Relaxed surfaces of YPtPb (F-43m)

Miller indices refer to the conventional cell with roughly a = 6.7 Å. A slab's termination, or an adsorbate's site, needn't be the most stable one. Unless it was free, the lattice is the bulk crystal's, which may come from another functional.

A (111) slab (2 Pb, 2 Pt and 2 Y atoms), relaxed in RPBE with the first 3 atoms held:
6
Lattice="4.819 0 0 -2.4095 4.1734 0 0 0 21.202" pbc="T T F"
Pb 0 2.782 6.428
Pt 2.409 1.391 7.384
Y 0 0 8.367
Pb 2.409 1.391 10.328
Pt 0 0 11.26
Y 0 2.782 12.065

A (111) slab with C added as an adsorbate (1 C, 6 Pb, 6 Pt and 6 Y atoms), relaxed in RPBE with the first 9 atoms held:
19
Lattice="0 8.3467 0 -7.2285 4.1734 0 0 0 21.202" pbc="T T F"
Y -4.819 2.782 6.598
Y 0 2.782 6.598
Y -2.409 6.956 6.598
Pt 0 0 7.384
Pt -2.409 4.173 7.384
Pt -4.819 8.347 7.384
Pb -2.409 1.391 8.367
Pb -4.819 5.564 8.367
Pb 0 5.564 8.367
Y -2.368 4.146 10.286
Y -0.041 8.319 10.286
Y -4.819 8.508 10.364
Pt -4.819 5.352 11.214
Pt -2.353 1.459 11.359
Pt -0.057 5.632 11.359
C -4.819 6.965 12.246
Pb -4.819 11.12 12.439
Pb -7.182 7.211 12.757
Pb -2.456 7.211 12.757

A (111) slab with C added as an adsorbate (1 C, 6 Pb, 6 Pt and 6 Y atoms), relaxed in RPBE with the first 9 atoms held:
19
Lattice="0 8.3467 0 -7.2285 4.1734 0 0 0 21.202" pbc="T T F"
Pb -4.819 2.782 6.428
Pb 0 2.782 6.428
Pb -2.409 6.956 6.428
Pt -2.409 1.391 7.384
Pt -4.819 5.564 7.384
Pt 0 5.564 7.384
Y 0 0 8.367
Y -2.409 4.173 8.367
Y -4.819 8.347 8.367
Pb 0 5.443 10.333
Pb -4.844 5.517 10.339
Pb -2.384 9.691 10.339
Pt 0 0.171 11.339
Pt -2.501 4.063 11.343
Pt -4.727 8.236 11.343
Y 0 2.871 12.161
Y -2.37 6.725 12.361
Y -4.859 10.898 12.361
C 0 6.96 12.502

A (111) slab with C added as an adsorbate (1 C, 6 Pb, 6 Pt and 6 Y atoms), relaxed in RPBE with the first 9 atoms held:
19
Lattice="0 8.3467 0 -7.2285 4.1734 0 0 0 21.202" pbc="T T F"
Pb -4.819 2.782 6.428
Pb 0 2.782 6.428
Pb -2.409 6.956 6.428
Pt -2.409 1.391 7.384
Pt -4.819 5.564 7.384
Pt 0 5.564 7.384
Y 0 0 8.367
Y -2.409 4.173 8.367
Y -4.819 8.347 8.367
Pb 0 5.414 10.173
Pb -2.218 1.406 10.49
Pb -5.01 5.58 10.49
Pt -2.482 4.149 11.285
Pt 0 8.14 11.337
Pt -4.746 8.322 11.285
Y -2.362 6.823 12.292
Y -4.866 10.996 12.292
C 0 6.499 12.722
Y 0 4.222 12.88

A (111) slab (6 Pb, 6 Pt and 6 Y atoms), relaxed in RPBE with the first 9 atoms held:
18
Lattice="0 8.3467 0 -7.2285 4.1734 0 0 0 21.202" pbc="T T F"
Y -4.819 2.782 6.598
Y 0 2.782 6.598
Y -2.409 6.956 6.598
Pt 0 0 7.384
Pt -2.409 4.173 7.384
Pt -4.819 8.347 7.384
Pb -2.409 1.391 8.367
Pb -4.819 5.564 8.367
Pb 0 5.564 8.367
Y 0 -0.001 10.288
Y -2.409 4.173 10.288
Y -4.819 8.347 10.288
Pt -2.409 1.391 11.314
Pt -4.819 5.565 11.314
Pt 0 5.564 11.314
Pb -4.819 2.783 12.288
Pb 0.001 2.78 12.288
Pb -2.41 6.954 12.288

A (111) slab with CH3 added as an adsorbate (1 C, 3 H, 6 Pb, 6 Pt and 6 Y atoms), relaxed in RPBE with the first 9 atoms held:
22
Lattice="0 8.3467 0 -7.2285 4.1734 0 0 0 21.202" pbc="T T F"
Pb -4.819 2.782 6.428
Pb 0 2.782 6.428
Pb -2.409 6.956 6.428
Pt -2.409 1.391 7.384
Pt -4.819 5.564 7.384
Pt 0 5.564 7.384
Y 0 0 8.367
Y -2.409 4.173 8.367
Y -4.819 8.347 8.367
Pb -2.372 1.413 10.355
Pb 0 5.521 10.355
Pb -4.856 5.586 10.355
Pt -2.449 4.196 11.227
Pt 0 8.302 11.227
Pt -4.78 8.37 11.227
Y -4.819 2.782 12.072
Y -2.409 6.956 12.071
Y 0 2.782 12.32
C 0 2.782 14.704
H -0.522 1.904 15.132
H -0.5 3.674 15.132
H -6.207 6.943 15.132

A (111) slab with CH3 added as an adsorbate (1 C, 3 H, 6 Pb, 6 Pt and 6 Y atoms), relaxed in RPBE with the first 9 atoms held:
22
Lattice="0 8.3467 0 -7.2285 4.1734 0 0 0 21.202" pbc="T T F"
Pb -4.819 2.782 6.428
Pb 0 2.782 6.428
Pb -2.409 6.956 6.428
Pt -2.409 1.391 7.384
Pt -4.819 5.564 7.384
Pt 0 5.564 7.384
Y 0 0 8.367
Y -2.409 4.173 8.367
Y -4.819 8.347 8.367
Pb -4.816 5.607 10.31
Pb -7.191 9.722 10.306
Pb -2.447 9.718 10.329
Pt -2.416 4.179 11.248
Pt -7.227 12.514 11.249
Pt -4.765 8.38 11.502
Y -0.016 2.776 12.045
Y -4.811 2.834 12.067
Y -2.363 6.941 12.064
C -5.488 8.01 13.632
H -5.553 6.937 13.933
H -6.46 8.489 13.897
H -4.78 8.437 14.357

A (111) slab with CH3 added as an adsorbate (1 C, 3 H, 6 Pb, 6 Pt and 6 Y atoms), relaxed in RPBE with the first 9 atoms held:
22
Lattice="0 8.3467 0 -7.2285 4.1734 0 0 0 21.202" pbc="T T F"
Pb -4.819 2.782 6.428
Pb 0 2.782 6.428
Pb -2.409 6.956 6.428
Pt -2.409 1.391 7.384
Pt -4.819 5.564 7.384
Pt 0 5.564 7.384
Y 0 0 8.367
Y -2.409 4.173 8.367
Y -4.819 8.347 8.367
Pb -2.397 1.384 10.327
Pb -4.831 5.557 10.327
Pb 0 5.579 10.327
Pt -2.409 4.173 11.274
Pt -4.819 8.347 11.275
Pt 0 0 11.387
Y -4.823 2.784 12.093
Y 0 2.778 12.093
Y -2.406 6.958 12.093
C 0 0 13.648
H -7.221 5.174 14.141
H -0.87 7.853 14.141
H -6.366 12.013 14.141
